Relaxed point defects in HgMg3Sn4As8 (P-4)

Each is one defect in a periodic cell, named by the atoms that it adds and removes. Nearby atoms may have rearranged, and its site needn't be the most stable one. Unless it was free, the lattice is the bulk crystal's, which may come from another functional.

One interstitial Hg atom (As32Hg5Mg12Sn16, charge +2), relaxed in r2SCAN:
65
Lattice="-12.2123 0 0 0 -12.2123 0 -6.1062 -6.1062 11.9503" pbc="T T T"
Sn -9.331 -9.027 0.042
Sn -2.977 -9.04 0.072
Sn -2.949 -3.172 0.062
Sn -9.329 -3.145 0.076
As -10.753 -10.67 1.51
As -7.71 -7.615 1.512
As -4.583 -4.578 1.515
As -1.53 -1.524 1.527
As -4.478 -10.538 1.648
As -1.475 -7.598 1.597
As -10.82 -4.607 1.595
As -7.832 -1.684 1.698
Mg -6.269 -9.141 3.035
Sn -9.209 -6.09 3.023
Sn -3.074 -6.104 3.016
Sn -9.309 -12.184 3.107
Sn -2.993 -12.212 3.089
Mg -12.193 -9.15 3.074
Mg -6.003 -3.057 3.057
Mg -12.292 -3.046 3.081
As -4.623 -7.652 4.432
As -7.657 -4.544 4.44
As -4.57 -13.705 4.54
As -13.731 -10.65 4.545
As -7.717 -10.686 4.528
As -10.688 -7.617 4.545
As -13.815 -4.573 4.537
As -10.775 -13.743 4.558
Sn -6.135 -6.105 5.896
Mg -15.288 -15.253 6.049
Mg -9.167 -15.258 5.966
Sn -12.262 -12.203 6.033
Sn -6.143 -12.197 5.988
Mg -3.105 -9.134 5.969
Sn -12.248 -6.092 5.977
Mg -9.212 -9.159 6.055
As -7.597 -7.629 7.417
As -4.681 -4.568 7.421
As -13.744 -13.741 7.521
As -7.689 -13.71 7.453
As -10.771 -10.677 7.519
As -4.596 -10.678 7.452
As -13.799 -7.59 7.459
As -10.692 -4.586 7.455
Mg -9.076 -6.072 8.838
Sn -6.183 -15.258 8.923
Sn -12.114 -15.206 8.944
Mg -15.301 -12.207 8.936
Sn -12.389 -9.2 8.939
Sn -6.102 -9.148 8.936
Mg -15.409 -6.116 8.856
Mg -9.193 -12.192 8.951
As -10.389 -7.958 10.146
As -14.069 -16.489 10.183
As -16.869 -13.707 10.372
As -7.618 -10.705 10.398
As -7.723 -16.739 10.45
As -10.652 -13.708 10.499
As -13.863 -10.683 10.502
As -16.788 -7.652 10.456
Hg -10.809 -6.135 11.777
Hg -13.649 -18.275 11.868
Hg -12.256 -12.197 11.937
Hg -6.127 -12.22 11.914
Hg -6.152 -6.094 11.862

One interstitial Sn atom (As32Hg4Mg12Sn17, charge +4), loosely relaxed in r2SCAN:
65
Lattice="-12.2123 0 0 0 -12.2123 0 -6.1062 -6.1062 11.9503" pbc="T T T"
Hg -6.114 -6.109 0.018
Sn -3.1 -9.117 0.15
Sn -9.114 -3.094 0.182
As -4.67 -10.688 1.518
As -7.704 -7.711 1.467
As -4.529 -4.511 1.465
As -7.52 -1.538 1.546
As -1.522 -7.605 1.554
As -10.694 -4.616 1.573
As -10.402 -10.41 1.784
As -1.8 -1.847 1.825
Sn -12.218 -12.221 2.394
Mg -6.129 -9.12 3.001
Sn -9.169 -6.18 3.008
Sn -3.055 -6.054 2.993
Mg -6.062 -3.105 3.036
Sn -3.385 -12.315 3.081
Sn -8.816 -12.107 3.076
Mg -12.206 -8.926 3.145
Mg -12.188 -3.303 3.192
As -10.731 -13.535 4.327
As -13.688 -10.871 4.322
As -4.596 -7.593 4.416
As -7.622 -4.635 4.416
As -10.637 -7.601 4.635
As -13.812 -4.628 4.622
As -4.691 -13.83 4.673
As -7.516 -10.572 4.656
Mg -3.067 -9.103 5.859
Mg -9.133 -3.122 5.87
Sn -6.1 -6.11 5.952
Mg -15.26 -15.276 6.104
Sn -12.202 -12.203 6.122
Sn -6.109 -12.202 6.103
Mg -9.147 -9.143 6.11
Sn -12.226 -6.116 6.053
As -7.744 -13.729 7.43
As -4.462 -10.685 7.431
As -13.748 -7.715 7.434
As -10.688 -4.521 7.419
As -13.721 -13.738 7.538
As -7.56 -7.611 7.502
As -4.635 -4.595 7.494
As -10.678 -10.684 7.553
Sn -6.18 -15.241 8.884
Sn -6.015 -9.17 8.902
Mg -15.255 -6.136 8.866
Mg -9.18 -6.091 8.852
Sn -12.147 -15.248 8.979
Mg -9.171 -12.252 9.005
Mg -15.241 -12.192 8.993
Sn -12.259 -9.184 8.997
As -13.76 -16.802 10.335
As -7.837 -16.649 10.394
As -16.859 -13.717 10.358
As -7.578 -10.686 10.353
As -16.603 -7.763 10.435
As -10.674 -7.611 10.355
As -10.659 -13.752 10.519
As -13.784 -10.666 10.526
Hg -6.122 -6.099 11.189
Sn -15.246 -15.199 11.742
Sn -9.187 -9.217 11.762
Hg -12.23 -6.099 11.832
Hg -6.115 -12.198 11.935

One interstitial Sn atom (As32Hg4Mg12Sn17, charge +2), loosely relaxed in r2SCAN:
65
Lattice="-12.2123 0 0 0 -12.2123 0 -6.1062 -6.1062 11.9503" pbc="T T T"
Hg -6.108 -6.057 0.012
Hg -0.016 -6.039 0.018
Sn -2.982 -3.129 0.048
Sn -9.218 -3.021 0.004
Sn -7.335 -11.053 1.283
As -10.661 -10.684 1.538
As -7.676 -7.617 1.503
As -1.498 -7.629 1.548
As -10.698 -4.528 1.539
As -4.576 -4.548 1.546
As -1.52 -1.52 1.491
As -4.485 -10.558 1.579
As -7.727 -1.543 1.605
Sn -3.04 -12.272 3.03
Mg -12.198 -9.174 3.029
Sn -9.182 -6.084 3.004
Sn -3.053 -6.107 3.003
Mg -12.302 -3.094 3.007
Mg -6.101 -3.042 3.043
Sn -9.382 -12.371 3.204
Mg -6.186 -9.041 3.159
As -4.594 -13.739 4.519
As -7.724 -10.756 4.534
As -13.753 -10.697 4.48
As -10.695 -7.618 4.492
As -4.548 -7.616 4.512
As -13.785 -4.587 4.511
As -7.635 -4.584 4.483
As -10.859 -13.882 4.641
Mg -3.075 -15.276 6.006
Sn -12.317 -12.234 6.034
Sn -6.11 -12.212 6.004
Mg -15.257 -9.167 5.98
Mg -9.209 -9.151 6.004
Sn -12.223 -6.101 5.965
Sn -6.079 -6.089 5.961
Mg -9.145 -3.106 6.011
As -7.663 -13.729 7.444
As -10.753 -10.71 7.448
As -7.59 -7.644 7.4
As -13.81 -13.755 7.534
As -4.586 -10.668 7.457
As -13.761 -7.606 7.452
As -10.707 -4.594 7.481
As -4.59 -4.576 7.491
Mg -9.056 -6.078 8.831
Sn -6.15 -15.259 8.915
Sn -12.181 -15.228 8.95
Mg -9.18 -12.203 8.913
Sn -12.312 -9.21 8.897
Sn -6.105 -9.146 8.941
Mg -15.291 -12.174 8.961
Mg -15.274 -6.117 8.955
As -10.4 -7.909 10.149
As -13.755 -16.753 10.44
As -7.682 -16.757 10.428
As -16.89 -13.669 10.366
As -10.681 -13.69 10.437
As -7.647 -10.694 10.394
As -16.798 -7.62 10.426
As -13.802 -10.656 10.477
Hg -11.367 -6.034 11.477
Hg -6.095 -18.257 11.909
Sn -15.399 -15.123 11.884
Sn -9.103 -15.147 11.914

One interstitial Sn atom (As32Hg4Mg12Sn17, charge +3, atomic moments summing to 0.6 μB), loosely relaxed in r2SCAN:
65
Lattice="-12.2123 0 0 0 -12.2123 0 -6.1062 -6.1062 11.9503" pbc="T T T"
Hg -12.206 -6.106 0.002
Hg -6.121 -6.111 0.016
Sn -3.104 -9.115 0.122
Sn -9.114 -3.093 0.142
As -4.663 -10.682 1.512
As -7.645 -7.667 1.508
As -4.589 -4.549 1.494
As -7.543 -1.53 1.529
As -1.533 -7.615 1.556
As -10.688 -4.597 1.568
As -10.438 -10.429 1.656
As -1.772 -1.79 1.662
Sn -12.213 -12.212 2.482
Sn -3.325 -12.316 3.034
Sn -8.887 -12.102 3.034
Mg -6.105 -9.131 3.025
Sn -9.167 -6.157 3.013
Sn -3.062 -6.062 3
Mg -6.096 -3.085 3.038
Mg -12.199 -8.985 3.104
Mg -12.222 -3.227 3.123
As -10.667 -13.613 4.418
As -13.751 -10.81 4.41
As -7.628 -4.624 4.447
As -4.583 -7.597 4.451
As -4.667 -13.817 4.63
As -7.541 -10.597 4.622
As -10.651 -7.613 4.598
As -13.792 -4.607 4.585
Mg -3.071 -9.106 5.92
Mg -9.124 -3.105 5.918
Sn -12.221 -6.109 6.025
Sn -6.1 -6.109 5.968
Mg -15.259 -15.276 6.078
Sn -12.203 -12.213 6.104
Sn -6.108 -12.209 6.072
Mg -9.149 -9.144 6.082
As -4.504 -10.683 7.444
As -13.75 -7.672 7.445
As -10.674 -4.548 7.426
As -13.72 -13.747 7.528
As -7.697 -13.741 7.453
As -10.683 -10.679 7.534
As -7.58 -7.615 7.501
As -4.617 -4.592 7.496
Sn -6.138 -15.242 8.922
Sn -6.058 -9.18 8.923
Mg -15.263 -6.121 8.903
Mg -9.17 -6.099 8.886
Sn -12.142 -15.26 8.961
Mg -9.169 -12.254 8.977
Mg -15.241 -12.187 8.967
Sn -12.264 -9.174 8.972
As -13.745 -16.787 10.349
As -7.8 -16.663 10.408
As -16.811 -13.707 10.383
As -7.603 -10.712 10.378
As -16.642 -7.755 10.435
As -10.675 -7.64 10.357
As -10.666 -13.744 10.492
As -13.777 -10.67 10.492
Hg -6.154 -6.135 11.34
Sn -15.168 -15.155 11.78
Sn -9.252 -9.278 11.784
Hg -12.212 -6.108 11.83

One interstitial Sn atom (As32Hg4Mg12Sn17, charge +1, atomic moments summing to 0.6 μB), loosely relaxed in r2SCAN:
65
Lattice="-12.2123 0 0 0 -12.2123 0 -6.1062 -6.1062 11.9503" pbc="T T T"
Sn -9.345 -9.015 0.007
Hg -12.152 -6.061 0.026
Hg -6.13 -6.106 0.018
Sn -2.942 -3.202 0.026
Sn -9.259 -3.05 0.006
Sn -7.113 -11.229 0.978
As -7.71 -7.615 1.528
As -4.615 -4.529 1.53
As -1.516 -1.552 1.495
As -10.761 -10.637 1.562
As -4.326 -10.483 1.613
As -1.46 -7.561 1.574
As -10.718 -4.525 1.566
As -7.854 -1.549 1.615
Sn -2.986 -12.239 3.045
Mg -6.231 -9.168 3.032
Sn -9.174 -6.056 3.026
Sn -3.081 -6.078 2.994
Mg -12.278 -3.063 3.042
Mg -6.137 -2.994 3.018
Mg -12.239 -9.134 3.097
Sn -9.366 -12.224 3.169
As -4.608 -7.642 4.415
As -4.606 -13.7 4.491
As -10.693 -7.587 4.521
As -13.803 -4.563 4.515
As -7.645 -4.54 4.502
As -10.815 -13.808 4.605
As -13.743 -10.698 4.553
As -7.742 -10.684 4.568
Mg -3.103 -9.138 5.947
Sn -6.079 -6.099 5.92
Mg -9.184 -15.277 6.019
Mg -3.084 -15.23 5.996
Sn -6.141 -12.188 5.986
Mg -9.22 -9.117 6.05
Sn -12.249 -6.081 5.977
Sn -12.295 -12.258 6.064
As -4.595 -10.663 7.446
As -13.78 -7.612 7.443
As -7.604 -7.593 7.422
As -4.58 -4.576 7.439
As -7.649 -13.733 7.452
As -10.75 -10.716 7.467
As -10.751 -4.563 7.498
As -13.806 -13.761 7.565
Mg -9.065 -6.009 8.832
Sn -6.111 -15.262 8.904
Mg -9.182 -12.216 8.925
Sn -12.325 -9.224 8.898
Sn -6.129 -9.152 8.929
Mg -15.322 -6.132 8.923
Sn -12.219 -15.245 9.025
Mg -15.297 -12.165 8.959
As -10.243 -8.037 9.999
As -13.958 -16.673 10.406
As -7.651 -16.734 10.422
As -16.863 -13.674 10.363
As -7.59 -10.76 10.399
As -16.817 -7.635 10.419
As -10.665 -13.712 10.473
As -13.806 -10.66 10.493
Hg -11.18 -6.445 11.697
Hg -6.118 -18.288 11.912
Sn -9.017 -15.123 11.944

As in place of one Mg atom (As33Hg4Mg11Sn16, charge +3), relaxed in r2SCAN:
64
Lattice="-12.2123 0 0 0 -12.2123 0 -6.1062 -6.1062 11.9503" pbc="T T T"
Sn -3.025 -9.202 0.012
Sn -9.195 -9.098 0.022
Sn -3.066 -3.084 0.05
Sn -9.154 -3.002 0.047
As -10.827 -10.666 1.532
As -4.583 -10.646 1.498
As -7.624 -7.648 1.483
As -1.38 -7.643 1.515
As -4.561 -4.629 1.54
As -10.7 -4.507 1.537
As -1.516 -1.585 1.541
As -7.653 -1.455 1.532
Sn -3.057 -12.204 2.9
Sn -9.161 -6.112 2.891
As -12.216 -9.158 3.002
Mg -6.114 -9.152 2.993
Mg -6.114 -3.055 3.033
Sn -9.169 -12.189 3.084
Sn -3.042 -6.136 3.065
Mg -12.21 -3.047 3.076
As -10.67 -13.743 4.525
As -4.53 -13.689 4.473
As -7.616 -10.659 4.491
As -13.677 -10.623 4.456
As -10.737 -7.713 4.455
As -4.592 -7.661 4.487
As -13.752 -4.584 4.5
As -7.701 -4.631 4.475
Mg -15.258 -15.238 5.981
Sn -12.115 -12.205 6.027
Sn -6.087 -12.205 5.961
Mg -9.133 -9.249 6.033
Mg -15.28 -9.087 6.024
Sn -12.304 -6.122 6.008
Sn -6.115 -6.111 5.95
Mg -9.157 -3.088 6.006
As -7.619 -13.736 7.426
As -7.638 -7.624 7.442
As -4.585 -4.576 7.418
As -13.722 -13.705 7.454
As -10.675 -10.671 7.544
As -4.567 -10.687 7.458
As -13.753 -7.641 7.529
As -10.712 -4.625 7.458
Sn -6.104 -15.267 8.892
Mg -9.127 -12.251 8.944
Mg -15.233 -12.184 8.936
Sn -6.107 -9.155 8.945
Mg -15.293 -6.072 8.942
Mg -9.183 -6.144 8.931
Sn -12.219 -15.273 8.969
Sn -12.218 -9.151 9.013
As -7.692 -16.751 10.354
As -16.744 -13.774 10.356
As -10.63 -13.76 10.446
As -7.68 -10.667 10.431
As -16.761 -7.629 10.436
As -13.811 -16.769 10.467
As -13.794 -10.643 10.467
As -10.641 -7.66 10.467
Hg -18.115 -12.079 11.759
Hg -6.302 -6.206 11.78
Hg -12.191 -12.185 11.862
Hg -12.198 -6.095 11.878

As in place of one Mg atom (As33Hg4Mg11Sn16, charge +1), relaxed in r2SCAN:
64
Lattice="-12.2123 0 0 0 -12.2123 0 -6.1062 -6.1062 11.9503" pbc="T T T"
Sn -9.163 -9.11 0.016
Sn -3.049 -3.087 0.026
Sn -9.16 -3.013 0.02
Sn -3.023 -9.204 0.056
As -10.767 -10.699 1.404
As -4.598 -10.678 1.516
As -1.383 -7.678 1.53
As -7.632 -7.639 1.533
As -4.523 -4.643 1.523
As -10.669 -4.512 1.543
As -1.543 -1.576 1.545
As -7.645 -1.506 1.528
Sn -3.128 -12.272 2.972
Sn -9.193 -12.185 2.998
Mg -6.107 -9.165 3.015
Sn -9.112 -6.042 2.982
Mg -6.082 -3.086 2.971
As -12.182 -9.218 3.053
Sn -3.003 -6.151 3.053
Mg -12.212 -3.048 3.052
As -4.619 -13.781 4.497
As -10.696 -13.71 4.499
As -13.861 -10.722 4.482
As -7.662 -10.666 4.475
As -4.589 -7.637 4.495
As -10.683 -7.54 4.465
As -13.755 -4.563 4.513
As -7.612 -4.535 4.493
Sn -6.13 -12.218 5.948
Mg -15.275 -15.251 6.012
Mg -9.159 -15.25 5.985
Sn -12.219 -12.194 5.979
Mg -15.281 -9.108 6.011
Mg -9.175 -9.147 5.974
Sn -12.234 -6.069 6.007
Sn -6.104 -6.088 5.972
As -4.569 -10.708 7.415
As -7.617 -7.636 7.45
As -13.705 -13.74 7.478
As -7.639 -13.721 7.465
As -10.696 -10.668 7.465
As -13.731 -7.616 7.487
As -10.671 -4.587 7.465
As -4.582 -4.583 7.477
Sn -6.115 -15.262 8.931
Mg -15.24 -12.198 8.912
Mg -9.164 -12.209 8.942
Sn -6.085 -9.182 8.925
Mg -9.173 -6.15 8.926
Sn -12.164 -15.252 8.983
Sn -12.211 -9.155 8.97
Mg -15.258 -6.086 8.96
As -7.699 -16.766 10.383
As -13.778 -16.734 10.434
As -16.741 -13.761 10.376
As -13.785 -10.653 10.442
As -7.659 -10.677 10.424
As -16.765 -7.647 10.409
As -10.609 -13.743 10.483
As -10.653 -7.665 10.457
Hg -18.155 -12.12 11.83
Hg -6.258 -6.211 11.805
Hg -12.223 -12.206 11.897
Hg -12.236 -6.099 11.879

As in place of one Hg atom (As33Hg3Mg12Sn16, charge +3), relaxed in r2SCAN:
64
Lattice="-12.2123 0 0 0 -12.2123 0 -6.1062 -6.1062 11.9503" pbc="T T T"
Sn -3.066 -9.144 0.11
Sn -9.142 -3.072 0.132
As -10.75 -10.753 1.449
As -4.601 -10.684 1.522
As -7.675 -7.702 1.498
As -1.507 -7.625 1.525
As -10.699 -4.602 1.53
As -4.538 -4.516 1.505
As -7.593 -1.539 1.541
As -1.445 -1.481 1.452
Sn -9.162 -12.31 3.028
Sn -3.041 -12.128 3.017
Mg -12.269 -9.156 3.03
Mg -6.124 -9.168 3.013
Sn -9.16 -6.141 2.991
Sn -3.051 -6.093 2.986
Mg -12.136 -3.074 3.041
Mg -6.067 -3.054 3.038
As -4.583 -7.628 4.45
As -7.637 -4.592 4.443
As -10.696 -13.753 4.543
As -4.522 -13.719 4.484
As -13.734 -10.667 4.528
As -7.677 -10.691 4.468
As -10.687 -7.659 4.477
As -13.746 -4.564 4.465
Sn -6.105 -6.106 5.92
Mg -15.226 -15.252 5.986
Sn -12.215 -12.207 6.007
Sn -6.098 -12.204 5.969
Mg -9.184 -9.18 5.985
Mg -3.069 -9.126 5.976
Sn -12.214 -6.112 5.966
Mg -9.134 -3.093 5.972
As -7.643 -7.608 7.41
As -4.564 -4.601 7.411
As -7.615 -13.779 7.457
As -13.728 -13.731 7.487
As -10.69 -10.694 7.49
As -4.59 -10.64 7.483
As -13.756 -7.627 7.476
As -10.673 -4.586 7.465
Sn -12.196 -15.269 8.94
Sn -6.027 -15.284 8.913
Mg -15.275 -12.213 8.931
Mg -9.147 -12.242 8.916
Sn -12.22 -9.156 8.943
Sn -6.189 -9.138 8.92
Mg -9.165 -6.161 8.92
Mg -15.268 -6.062 8.926
As -13.756 -16.787 10.405
As -10.616 -13.789 10.425
As -16.794 -13.736 10.417
As -7.664 -10.68 10.404
As -13.82 -10.628 10.425
As -10.69 -7.62 10.416
As -7.591 -16.849 10.514
As -16.836 -7.588 10.526
Sn -15.27 -15.261 11.864
Hg -12.206 -12.213 11.918
Hg -6.123 -12.194 11.907
Sn -9.173 -9.154 11.866
Hg -12.228 -6.092 11.908
As -6.104 -6.11 11.94

Mg in place of one As atom (As31Hg4Mg13Sn16, charge +1), relaxed in r2SCAN:
64
Lattice="-12.2123 0 0 0 -12.2123 0 -6.1062 -6.1062 11.9503" pbc="T T T"
Sn -3.094 -9.17 0.027
Sn -3.056 -3.049 0.041
Sn -9.137 -3.046 0.06
As -7.698 -7.702 1.397
As -1.563 -7.569 1.414
As -4.614 -10.718 1.47
As -10.717 -4.571 1.484
As -4.602 -4.521 1.564
As -1.509 -1.567 1.59
As -7.736 -1.508 1.614
Mg -9.208 -9.367 2.837
Sn -9.457 -12.186 2.941
Sn -9.098 -6.052 2.903
Sn -3.074 -12.192 2.983
Mg -6.054 -9.152 2.988
Sn -3.073 -6.106 2.98
Mg -6.148 -2.993 3.042
Mg -12.481 -8.985 3.102
Mg -12.172 -3.095 3.069
As -7.618 -10.785 4.444
As -10.593 -7.689 4.423
As -4.55 -13.733 4.496
As -13.717 -10.736 4.491
As -4.555 -7.65 4.487
As -13.725 -4.641 4.481
As -7.631 -4.591 4.486
As -10.667 -13.838 4.572
Sn -12.183 -12.283 5.982
Sn -6.04 -12.192 5.994
Mg -15.241 -9.176 5.968
Sn -12.23 -6.159 6.004
Sn -6.091 -6.12 5.956
Mg -15.242 -3.076 5.974
Mg -9.142 -3.119 6.029
Mg -9.061 -9.241 6.053
As -7.628 -13.714 7.416
As -4.584 -4.588 7.443
As -13.745 -13.75 7.463
As -10.688 -10.715 7.468
As -4.549 -10.649 7.481
As -13.718 -7.69 7.487
As -7.611 -7.613 7.478
As -10.706 -4.642 7.485
Sn -6.086 -15.211 8.888
Mg -15.193 -12.157 8.911
Mg -9.132 -12.217 8.935
Mg -15.223 -6.074 8.92
Sn -12.277 -15.307 8.969
Sn -12.164 -9.182 8.991
Sn -6.081 -9.131 8.961
Mg -9.156 -6.123 8.968
As -16.728 -13.698 10.291
As -7.669 -16.695 10.392
As -10.64 -13.801 10.373
As -7.673 -10.626 10.418
As -16.704 -7.626 10.436
As -13.859 -16.732 10.481
As -13.746 -10.665 10.472
As -10.666 -7.626 10.48
Hg -6.377 -6.314 11.684
Hg -6.036 -12.193 11.77
Sn -15.654 -15.401 11.945
Hg -12.068 -12.182 11.861
Hg -12.364 -6.173 11.904

Mg in place of one As atom (As31Hg4Mg13Sn16, charge +3), relaxed in r2SCAN:
64
Lattice="-12.2123 0 0 0 -12.2123 0 -6.1062 -6.1062 11.9503" pbc="T T T"
Sn -3.086 -9.188 0.021
Sn -3.095 -3.073 0.033
Sn -9.138 -3.036 0.026
Hg -6.12 -0.115 0.021
As -1.58 -7.589 1.429
As -4.589 -10.718 1.492
As -7.587 -7.657 1.516
As -10.7 -4.536 1.488
As -4.64 -4.534 1.574
As -1.552 -1.611 1.582
As -7.713 -1.516 1.58
Sn -9.373 -12.159 2.866
Mg -9.197 -9.308 2.865
Sn -3.071 -12.216 2.985
Sn -3.1 -6.123 2.976
Sn -9.14 -6.001 2.955
Mg -6.008 -9.242 3.074
Mg -12.186 -3.082 3.059
Mg -6.167 -3 3.063
Mg -12.553 -8.941 3.205
As -10.602 -7.676 4.442
As -13.743 -4.635 4.446
As -10.689 -13.746 4.494
As -4.567 -13.737 4.488
As -7.661 -10.774 4.478
As -13.77 -10.743 4.519
As -4.568 -7.646 4.504
As -7.635 -4.581 4.517
Mg -15.243 -3.074 5.947
Mg -9.158 -15.258 5.979
Sn -12.202 -12.25 5.983
Sn -6.057 -12.233 6.003
Mg -3.065 -9.192 6
Sn -12.27 -6.135 5.993
Sn -6.104 -6.129 5.971
Mg -9.097 -9.227 6.087
As -10.689 -4.632 7.424
As -4.566 -4.591 7.421
As -13.753 -13.759 7.454
As -7.623 -13.741 7.455
As -10.7 -10.723 7.478
As -4.575 -10.686 7.51
As -13.732 -7.685 7.475
As -7.613 -7.626 7.482
Sn -12.224 -15.298 8.896
Sn -6.091 -15.291 8.888
Mg -15.234 -12.217 8.935
Mg -9.153 -12.241 8.932
Mg -15.269 -6.101 8.901
Mg -9.17 -6.126 8.937
Sn -12.191 -9.188 8.967
Sn -6.101 -9.15 8.97
As -13.719 -16.853 10.424
As -7.686 -16.737 10.397
As -10.652 -13.824 10.382
As -16.844 -13.725 10.425
As -13.778 -10.672 10.443
As -7.71 -10.644 10.406
As -10.66 -7.657 10.436
As -16.729 -7.632 10.432
Sn -15.118 -15.115 11.701
Hg -6.432 -6.376 11.676
Hg -12.021 -12.111 11.772
Hg -6.129 -12.096 11.884

Mg in place of one As atom (As31Hg4Mg13Sn16, charge -1), loosely relaxed in r2SCAN:
64
Lattice="-12.2123 0 0 0 -12.2123 0 -6.1062 -6.1062 11.9503" pbc="T T T"
Sn -9.15 -9.148 0.026
Sn -3.104 -3.093 0.031
Sn -9.155 -2.975 0.039
Hg -0.38 -12.001 0.087
Mg -10.771 -10.817 1.418
As -1.535 -7.575 1.409
As -4.581 -10.679 1.496
As -7.581 -7.617 1.488
As -4.639 -4.583 1.508
As -10.663 -4.546 1.512
As -7.587 -1.58 1.589
As -1.59 -1.627 1.556
Sn -9.142 -6.135 2.944
Sn -3.076 -6.102 2.935
Sn -3.099 -12.257 2.988
Mg -6.109 -9.165 3.008
Sn -9.152 -12.228 3.058
Mg -12.56 -9.052 3.126
Mg -12.163 -3.054 3.053
Mg -6.099 -3.089 3.058
As -10.686 -7.723 4.406
As -13.741 -4.613 4.446
As -4.581 -13.755 4.527
As -7.573 -10.727 4.513
As -4.546 -7.643 4.467
As -7.644 -4.63 4.491
As -10.598 -13.839 4.577
As -13.79 -10.789 4.554
Sn -12.22 -6.154 5.919
Sn -12.139 -12.279 5.972
Sn -6.052 -12.176 6.018
Mg -9.11 -9.198 5.953
Mg -15.255 -9.147 5.993
Sn -6.074 -6.123 5.964
Mg -15.225 -3.075 5.974
Mg -9.095 -3.115 6.051
As -10.671 -4.667 7.417
As -13.694 -13.757 7.454
As -7.59 -13.72 7.465
As -10.672 -10.682 7.459
As -4.545 -10.616 7.49
As -7.59 -7.654 7.451
As -13.735 -7.628 7.472
As -4.551 -4.598 7.464
Sn -12.153 -15.301 8.903
Sn -6.045 -15.222 8.931
Mg -15.205 -12.165 8.869
Mg -9.118 -12.202 8.938
Mg -9.173 -6.182 8.888
Sn -12.192 -9.148 8.952
Sn -6.05 -9.085 9.028
Mg -15.255 -6.107 9.004
As -7.79 -16.677 10.248
As -16.651 -13.715 10.335
As -13.733 -16.712 10.392
As -10.667 -13.728 10.394
As -13.797 -10.61 10.415
As -7.649 -10.637 10.434
As -10.658 -7.643 10.449
As -16.851 -7.485 10.596
Hg -18.179 -12.175 11.782
Hg -12.252 -12.191 11.844
Sn -9.19 -15.245 11.936
Hg -12.299 -6.116 11.912

Mg in place of one As atom (As31Hg4Mg13Sn16, charge +2, atomic moments summing to 0.6 μB), relaxed in r2SCAN:
64
Lattice="-12.2123 0 0 0 -12.2123 0 -6.1062 -6.1062 11.9503" pbc="T T T"
Sn -3.094 -9.178 0.021
Sn -3.07 -3.058 0.039
Sn -9.149 -3.049 0.047
As -7.643 -7.67 1.446
As -1.572 -7.573 1.409
As -4.606 -10.719 1.474
As -10.721 -4.568 1.477
As -4.612 -4.526 1.571
As -1.524 -1.579 1.581
As -7.712 -1.518 1.586
Sn -9.37 -12.202 2.935
Mg -9.189 -9.322 2.874
Sn -9.117 -6.029 2.922
Sn -3.07 -12.197 2.976
Mg -6.027 -9.174 3.008
Sn -3.079 -6.115 2.979
Mg -12.5 -8.966 3.125
Mg -12.181 -3.093 3.054
Mg -6.149 -3.003 3.056
As -10.604 -7.677 4.43
As -10.693 -13.794 4.541
As -4.555 -13.728 4.487
As -7.629 -10.756 4.47
As -13.736 -10.732 4.493
As -4.559 -7.645 4.494
As -13.733 -4.634 4.466
As -7.637 -4.584 4.498
Sn -12.203 -12.257 5.99
Sn -6.044 -12.218 6.003
Mg -15.256 -9.183 5.975
Sn -12.253 -6.145 6
Sn -6.1 -6.123 5.958
Mg -15.246 -3.076 5.96
Mg -9.152 -3.088 6.011
Mg -9.092 -9.224 6.081
As -7.628 -13.726 7.437
As -4.581 -4.59 7.427
As -13.758 -13.751 7.459
As -10.697 -10.718 7.48
As -4.557 -10.668 7.495
As -13.726 -7.69 7.479
As -7.613 -7.614 7.48
As -10.711 -4.629 7.463
Sn -12.264 -15.293 8.946
Sn -6.089 -15.249 8.889
Mg -15.21 -12.183 8.935
Mg -9.139 -12.223 8.938
Mg -15.248 -6.089 8.902
Sn -12.179 -9.18 8.985
Sn -6.091 -9.139 8.961
Mg -9.166 -6.119 8.953
As -13.807 -16.789 10.447
As -7.679 -16.713 10.392
As -10.649 -13.806 10.379
As -16.76 -13.738 10.352
As -7.687 -10.63 10.413
As -16.713 -7.632 10.43
As -13.758 -10.665 10.466
As -10.66 -7.64 10.46
Hg -6.395 -6.34 11.669
Hg -12.048 -12.152 11.835
Hg -6.068 -12.175 11.782
Sn -15.438 -15.343 11.91
Hg -12.307 -6.183 11.914

Hg in place of one As atom (As31Hg5Mg12Sn16, charge +1), relaxed in r2SCAN:
64
Lattice="-12.2123 0 0 0 -12.2123 0 -6.1062 -6.1062 11.9503" pbc="T T T"
Sn -3.091 -9.143 0.009
Sn -3.069 -3.036 0.013
Sn -9.13 -3.067 0.053
Hg -10.436 -10.763 1.456
As -4.588 -10.679 1.497
As -7.666 -7.645 1.469
As -1.549 -7.619 1.464
As -10.686 -4.561 1.527
As -4.572 -4.553 1.524
As -7.628 -1.58 1.581
As -1.52 -1.579 1.594
Sn -3.066 -12.194 2.991
Mg -6.171 -9.207 2.972
Sn -9.132 -6.09 2.979
Sn -3.075 -6.124 2.984
Mg -6.07 -3.057 3.049
Mg -12.314 -9.02 3.056
Mg -12.192 -3.112 3.078
Sn -9.23 -12.464 3.195
As -13.661 -10.728 4.445
As -4.604 -7.674 4.441
As -4.547 -13.723 4.508
As -7.665 -10.766 4.462
As -10.619 -7.668 4.47
As -13.752 -4.642 4.489
As -7.618 -4.588 4.495
As -10.706 -13.948 4.704
Mg -15.215 -9.146 5.907
Sn -12.18 -12.251 6.012
Sn -6.092 -12.195 5.967
Mg -9.106 -9.207 5.985
Sn -12.211 -6.164 5.97
Sn -6.083 -6.126 5.955
Mg -15.236 -3.068 5.968
Mg -9.105 -3.19 6.119
As -7.625 -13.719 7.444
As -4.569 -10.616 7.397
As -4.563 -4.586 7.444
As -13.743 -13.744 7.466
As -10.675 -10.681 7.477
As -13.739 -7.657 7.471
As -7.618 -7.62 7.46
As -10.723 -4.673 7.521
Mg -15.202 -12.097 8.834
Sn -6.062 -15.209 8.887
Mg -9.132 -12.204 8.938
Sn -6.065 -9.112 8.94
Mg -15.221 -6.066 8.937
Sn -12.222 -15.271 8.954
Sn -12.184 -9.144 8.969
Mg -9.139 -6.137 8.974
As -16.838 -13.511 10.246
As -7.655 -16.682 10.391
As -10.657 -13.744 10.401
As -13.752 -10.653 10.432
As -7.668 -10.599 10.397
As -13.838 -16.68 10.462
As -16.701 -7.613 10.46
As -10.691 -7.598 10.482
Hg -6.391 -6.293 11.718
Sn -15.4 -14.988 11.774
Hg -12.329 -18.294 11.936
Hg -12.182 -12.195 11.913
Hg -6.146 -12.127 11.912
